Relaxed surfaces of AlMnCo4Fe6 (Pmma)

Miller indices refer to the conventional cell with roughly a = 4.0 Å, b = 4.0 Å, c = 17.4 Å. A slab's termination, or an adsorbate's site, needn't be the most stable one. Unless it was free, the lattice is the bulk crystal's, which may come from another functional.

A (001) slab (4 Al, 16 Co, 24 Fe and 4 Mn atoms), relaxed in r2SCAN:
48
Lattice="4.0245 0 0 0 4.0318 0 0 0 47.5515" pbc="T T F"
Mn 2.012 1.008 7.158
Al 0 3.024 7.27
Co 0 1.008 8.645
Co 2.012 3.024 8.647
Fe 2.012 1.008 10.018
Fe 0 3.024 10.025
Fe 0 1.008 11.516
Fe 2.012 3.024 11.517
Co 2.012 1.008 12.911
Co 0 3.024 12.91
Fe 0 1.008 14.31
Fe 2.012 3.024 14.309
Fe 2.012 1.008 15.79
Fe 0 3.024 15.79
Co 0 1.008 17.191
Co 2.012 3.024 17.187
Fe 2.012 1.008 18.583
Fe 0 3.024 18.585
Fe 0 1.008 20.082
Fe 2.012 3.024 20.076
Co 2.012 1.008 21.45
Co 0 3.024 21.451
Al 0 1.008 22.847
Mn 2.012 3.024 22.96
Mn 2.012 1.008 24.591
Al 0 3.024 24.704
Co 0 1.008 26.1
Co 2.012 3.024 26.102
Fe 2.012 1.008 27.475
Fe 0 3.024 27.47
Fe 0 1.008 28.967
Fe 2.012 3.024 28.969
Co 2.012 1.008 30.365
Co 0 3.024 30.36
Fe 0 1.008 31.761
Fe 2.012 3.024 31.762
Fe 2.012 1.008 33.243
Fe 0 3.024 33.242
Co 0 1.008 34.642
Co 2.012 3.024 34.64
Fe 2.012 1.008 36.035
Fe 0 3.024 36.036
Fe 0 1.008 37.526
Fe 2.012 3.024 37.533
Co 2.012 1.008 38.905
Co 0 3.024 38.906
Al 0 1.008 40.281
Mn 2.012 3.024 40.393

A (001) slab with H added as an adsorbate (8 Al, 32 Co, 48 Fe, 1 H and 8 Mn atoms, net moment 0.6 μB), relaxed in r2SCAN with the first 84 atoms held:
97
Lattice="4.0245 4.0318 0 -4.0245 4.0318 0 0 0 47.5515" pbc="T T F"
Mn -2.012 5.04 5.907
Mn 2.012 5.04 5.907
Al 0 3.024 6.017
Al 0 7.056 6.017
Co 0 1.008 7.395
Co -2.012 3.024 7.394
Co 2.012 3.024 7.394
Co 0 5.04 7.395
Fe 0 3.024 8.771
Fe -2.012 5.04 8.765
Fe 2.012 5.04 8.765
Fe 0 7.056 8.771
Fe 0 1.008 10.263
Fe -2.012 3.024 10.263
Fe 2.012 3.024 10.263
Fe 0 5.04 10.263
Co 0 3.024 11.658
Co -2.012 5.04 11.659
Co 2.012 5.04 11.659
Co 0 7.056 11.658
Fe 0 1.008 13.057
Fe -2.012 3.024 13.056
Fe 2.012 3.024 13.056
Fe 0 5.04 13.057
Fe 0 3.024 14.538
Fe -2.012 5.04 14.537
Fe 2.012 5.04 14.537
Fe 0 7.056 14.538
Co 0 1.008 15.939
Co -2.012 3.024 15.935
Co 2.012 3.024 15.935
Co 0 5.04 15.939
Fe 0 3.024 17.333
Fe -2.012 5.04 17.331
Fe 2.012 5.04 17.331
Fe 0 7.056 17.333
Fe 0 1.008 18.83
Fe -2.012 3.024 18.824
Fe 2.012 3.024 18.824
Fe 0 5.04 18.83
Co 0 3.024 20.2
Co -2.012 5.04 20.199
Co 2.012 5.04 20.199
Co 0 7.056 20.2
Al 0 1.008 21.597
Al 0 5.04 21.597
Mn -2.012 3.024 21.709
Mn 2.012 3.024 21.709
Mn -2.012 5.04 23.342
Mn 2.012 5.04 23.342
Al 0 3.024 23.455
Al 0 7.056 23.455
Co 0 1.008 24.852
Co -2.012 3.024 24.853
Co 2.012 3.024 24.853
Co 0 5.04 24.852
Fe 0 3.024 26.222
Fe -2.012 5.04 26.227
Fe 2.012 5.04 26.227
Fe 0 7.056 26.222
Fe 0 1.008 27.719
Fe -2.012 3.024 27.721
Fe 2.012 3.024 27.721
Fe 0 5.04 27.719
Co 0 3.024 29.112
Co -2.012 5.04 29.117
Co 2.012 5.04 29.117
Co 0 7.056 29.112
Fe 0 1.008 30.514
Fe -2.012 3.024 30.515
Fe 2.012 3.024 30.515
Fe 0 5.04 30.514
Fe 0 3.024 31.994
Fe -2.012 5.04 31.995
Fe 2.012 5.04 31.995
Fe 0 7.056 31.994
Co 0 1.008 33.394
Co -2.012 3.024 33.392
Co 2.012 3.024 33.392
Co 0 5.04 33.394
Fe 0 3.024 34.788
Fe -2.012 5.04 34.788
Fe 2.012 5.04 34.788
Fe 0 7.056 34.788
Fe 0.004 1.012 36.286
Fe -1.997 3.039 36.285
Fe 2.007 3.018 36.293
Fe -0.016 5.024 36.279
Co 2.01 5.044 37.602
Co 0.004 7.053 37.602
Co 0.021 3.001 37.692
Co -2.035 5.06 37.691
Al 0 5.039 38.997
Al -0.043 0.965 39.119
Mn -2.029 3.007 39.101
Mn 2.11 3.121 39.239
H 3.13 4.135 40.406

A (001) slab with H added as an adsorbate (8 Al, 32 Co, 48 Fe, 1 H and 8 Mn atoms, net moment 0.6 μB), relaxed in r2SCAN with the first 84 atoms held:
97
Lattice="4.0245 4.0318 0 -4.0245 4.0318 0 0 0 47.5515" pbc="T T F"
Mn -2.012 5.04 5.907
Mn 2.012 5.04 5.907
Al 0 3.024 6.017
Al 0 7.056 6.017
Co 0 1.008 7.395
Co -2.012 3.024 7.394
Co 2.012 3.024 7.394
Co 0 5.04 7.395
Fe 0 3.024 8.771
Fe -2.012 5.04 8.765
Fe 2.012 5.04 8.765
Fe 0 7.056 8.771
Fe 0 1.008 10.263
Fe -2.012 3.024 10.263
Fe 2.012 3.024 10.263
Fe 0 5.04 10.263
Co 0 3.024 11.658
Co -2.012 5.04 11.659
Co 2.012 5.04 11.659
Co 0 7.056 11.658
Fe 0 1.008 13.057
Fe -2.012 3.024 13.056
Fe 2.012 3.024 13.056
Fe 0 5.04 13.057
Fe 0 3.024 14.538
Fe -2.012 5.04 14.537
Fe 2.012 5.04 14.537
Fe 0 7.056 14.538
Co 0 1.008 15.939
Co -2.012 3.024 15.935
Co 2.012 3.024 15.935
Co 0 5.04 15.939
Fe 0 3.024 17.333
Fe -2.012 5.04 17.331
Fe 2.012 5.04 17.331
Fe 0 7.056 17.333
Fe 0 1.008 18.83
Fe -2.012 3.024 18.824
Fe 2.012 3.024 18.824
Fe 0 5.04 18.83
Co 0 3.024 20.2
Co -2.012 5.04 20.199
Co 2.012 5.04 20.199
Co 0 7.056 20.2
Al 0 1.008 21.597
Al 0 5.04 21.597
Mn -2.012 3.024 21.709
Mn 2.012 3.024 21.709
Mn -2.012 5.04 23.342
Mn 2.012 5.04 23.342
Al 0 3.024 23.455
Al 0 7.056 23.455
Co 0 1.008 24.852
Co -2.012 3.024 24.853
Co 2.012 3.024 24.853
Co 0 5.04 24.852
Fe 0 3.024 26.222
Fe -2.012 5.04 26.227
Fe 2.012 5.04 26.227
Fe 0 7.056 26.222
Fe 0 1.008 27.719
Fe -2.012 3.024 27.721
Fe 2.012 3.024 27.721
Fe 0 5.04 27.719
Co 0 3.024 29.112
Co -2.012 5.04 29.117
Co 2.012 5.04 29.117
Co 0 7.056 29.112
Fe 0 1.008 30.514
Fe -2.012 3.024 30.515
Fe 2.012 3.024 30.515
Fe 0 5.04 30.514
Fe 0 3.024 31.994
Fe -2.012 5.04 31.995
Fe 2.012 5.04 31.995
Fe 0 7.056 31.994
Co 0 1.008 33.394
Co -2.012 3.024 33.392
Co 2.012 3.024 33.392
Co 0 5.04 33.394
Fe 0 3.024 34.788
Fe -2.012 5.04 34.788
Fe 2.012 5.04 34.788
Fe 0 7.056 34.788
Fe 0 1.017 36.28
Fe -2.006 3.024 36.284
Fe 2.005 3.024 36.284
Fe 0 5.031 36.28
Co -0.001 7.056 37.632
Co -0.002 3.024 37.729
Co -2.013 5.041 37.67
Co 2.011 5.038 37.67
Al -0.001 0.933 39.016
Al -0.001 5.115 39.016
Mn -2.05 3.024 39.166
Mn 2.05 3.024 39.168
H -0.031 3.024 39.432

A (001) slab with N added as an adsorbate (8 Al, 32 Co, 48 Fe, 8 Mn and 1 N atoms, net moment 0.4 μB), relaxed in r2SCAN with the first 84 atoms held:
97
Lattice="4.0245 4.0318 0 -4.0245 4.0318 0 0 0 47.5515" pbc="T T F"
Mn -2.012 5.04 5.907
Mn 2.012 5.04 5.907
Al 0 3.024 6.017
Al 0 7.056 6.017
Co 0 1.008 7.395
Co -2.012 3.024 7.394
Co 2.012 3.024 7.394
Co 0 5.04 7.395
Fe 0 3.024 8.771
Fe -2.012 5.04 8.765
Fe 2.012 5.04 8.765
Fe 0 7.056 8.771
Fe 0 1.008 10.263
Fe -2.012 3.024 10.263
Fe 2.012 3.024 10.263
Fe 0 5.04 10.263
Co 0 3.024 11.658
Co -2.012 5.04 11.659
Co 2.012 5.04 11.659
Co 0 7.056 11.658
Fe 0 1.008 13.057
Fe -2.012 3.024 13.056
Fe 2.012 3.024 13.056
Fe 0 5.04 13.057
Fe 0 3.024 14.538
Fe -2.012 5.04 14.537
Fe 2.012 5.04 14.537
Fe 0 7.056 14.538
Co 0 1.008 15.939
Co -2.012 3.024 15.935
Co 2.012 3.024 15.935
Co 0 5.04 15.939
Fe 0 3.024 17.333
Fe -2.012 5.04 17.331
Fe 2.012 5.04 17.331
Fe 0 7.056 17.333
Fe 0 1.008 18.83
Fe -2.012 3.024 18.824
Fe 2.012 3.024 18.824
Fe 0 5.04 18.83
Co 0 3.024 20.2
Co -2.012 5.04 20.199
Co 2.012 5.04 20.199
Co 0 7.056 20.2
Al 0 1.008 21.597
Al 0 5.04 21.597
Mn -2.012 3.024 21.709
Mn 2.012 3.024 21.709
Mn -2.012 5.04 23.342
Mn 2.012 5.04 23.342
Al 0 3.024 23.455
Al 0 7.056 23.455
Co 0 1.008 24.852
Co -2.012 3.024 24.853
Co 2.012 3.024 24.853
Co 0 5.04 24.852
Fe 0 3.024 26.222
Fe -2.012 5.04 26.227
Fe 2.012 5.04 26.227
Fe 0 7.056 26.222
Fe 0 1.008 27.719
Fe -2.012 3.024 27.721
Fe 2.012 3.024 27.721
Fe 0 5.04 27.719
Co 0 3.024 29.112
Co -2.012 5.04 29.117
Co 2.012 5.04 29.117
Co 0 7.056 29.112
Fe 0 1.008 30.514
Fe -2.012 3.024 30.515
Fe 2.012 3.024 30.515
Fe 0 5.04 30.514
Fe 0 3.024 31.994
Fe -2.012 5.04 31.995
Fe 2.012 5.04 31.995
Fe 0 7.056 31.994
Co 0 1.008 33.394
Co -2.012 3.024 33.392
Co 2.012 3.024 33.392
Co 0 5.04 33.394
Fe 0 3.024 34.788
Fe -2.012 5.04 34.788
Fe 2.012 5.04 34.788
Fe 0 7.056 34.788
Fe 0 0.981 36.292
Fe -2.035 3.024 36.289
Fe 2.035 3.024 36.289
Fe 0 5.067 36.292
Co 0 3.024 37.53
Co -2.012 5.04 37.651
Co 2.012 5.04 37.651
Co 0 7.056 37.731
Al 0 1.113 39.098
Al 0 4.935 39.098
Mn -1.989 3.024 39.19
Mn 1.989 3.024 39.19
N 0 3.024 39.626

A (001) slab (8 Al, 32 Co, 48 Fe and 8 Mn atoms), relaxed in r2SCAN with the first 84 atoms held:
96
Lattice="4.0245 4.0318 0 -4.0245 4.0318 0 0 0 47.5515" pbc="T T F"
Mn -2.012 5.04 5.907
Mn 2.012 5.04 5.907
Al 0 3.024 6.017
Al 0 7.056 6.017
Co 0 1.008 7.395
Co -2.012 3.024 7.394
Co 2.012 3.024 7.394
Co 0 5.04 7.395
Fe 0 3.024 8.771
Fe -2.012 5.04 8.765
Fe 2.012 5.04 8.765
Fe 0 7.056 8.771
Fe 0 1.008 10.263
Fe -2.012 3.024 10.263
Fe 2.012 3.024 10.263
Fe 0 5.04 10.263
Co 0 3.024 11.658
Co -2.012 5.04 11.659
Co 2.012 5.04 11.659
Co 0 7.056 11.658
Fe 0 1.008 13.057
Fe -2.012 3.024 13.056
Fe 2.012 3.024 13.056
Fe 0 5.04 13.057
Fe 0 3.024 14.538
Fe -2.012 5.04 14.537
Fe 2.012 5.04 14.537
Fe 0 7.056 14.538
Co 0 1.008 15.939
Co -2.012 3.024 15.935
Co 2.012 3.024 15.935
Co 0 5.04 15.939
Fe 0 3.024 17.333
Fe -2.012 5.04 17.331
Fe 2.012 5.04 17.331
Fe 0 7.056 17.333
Fe 0 1.008 18.83
Fe -2.012 3.024 18.824
Fe 2.012 3.024 18.824
Fe 0 5.04 18.83
Co 0 3.024 20.2
Co -2.012 5.04 20.199
Co 2.012 5.04 20.199
Co 0 7.056 20.2
Al 0 1.008 21.597
Al 0 5.04 21.597
Mn -2.012 3.024 21.709
Mn 2.012 3.024 21.709
Mn -2.012 5.04 23.342
Mn 2.012 5.04 23.342
Al 0 3.024 23.455
Al 0 7.056 23.455
Co 0 1.008 24.852
Co -2.012 3.024 24.853
Co 2.012 3.024 24.853
Co 0 5.04 24.852
Fe 0 3.024 26.222
Fe -2.012 5.04 26.227
Fe 2.012 5.04 26.227
Fe 0 7.056 26.222
Fe 0 1.008 27.719
Fe -2.012 3.024 27.721
Fe 2.012 3.024 27.721
Fe 0 5.04 27.719
Co 0 3.024 29.112
Co -2.012 5.04 29.117
Co 2.012 5.04 29.117
Co 0 7.056 29.112
Fe 0 1.008 30.514
Fe -2.012 3.024 30.515
Fe 2.012 3.024 30.515
Fe 0 5.04 30.514
Fe 0 3.024 31.994
Fe -2.012 5.04 31.995
Fe 2.012 5.04 31.995
Fe 0 7.056 31.994
Co 0 1.008 33.394
Co -2.012 3.024 33.392
Co 2.012 3.024 33.392
Co 0 5.04 33.394
Fe 0 3.024 34.788
Fe -2.012 5.04 34.788
Fe 2.012 5.04 34.788
Fe 0 7.056 34.788
Fe 0 1.008 36.281
Fe -2.013 3.024 36.29
Fe 2.013 3.024 36.29
Fe 0 5.039 36.281
Co 0 3.024 37.662
Co -2.012 5.04 37.661
Co 2.012 5.04 37.661
Co 0 7.056 37.663
Al 0 1.008 39.035
Al 0 5.04 39.035
Mn -2.01 3.024 39.151
Mn 2.01 3.024 39.151
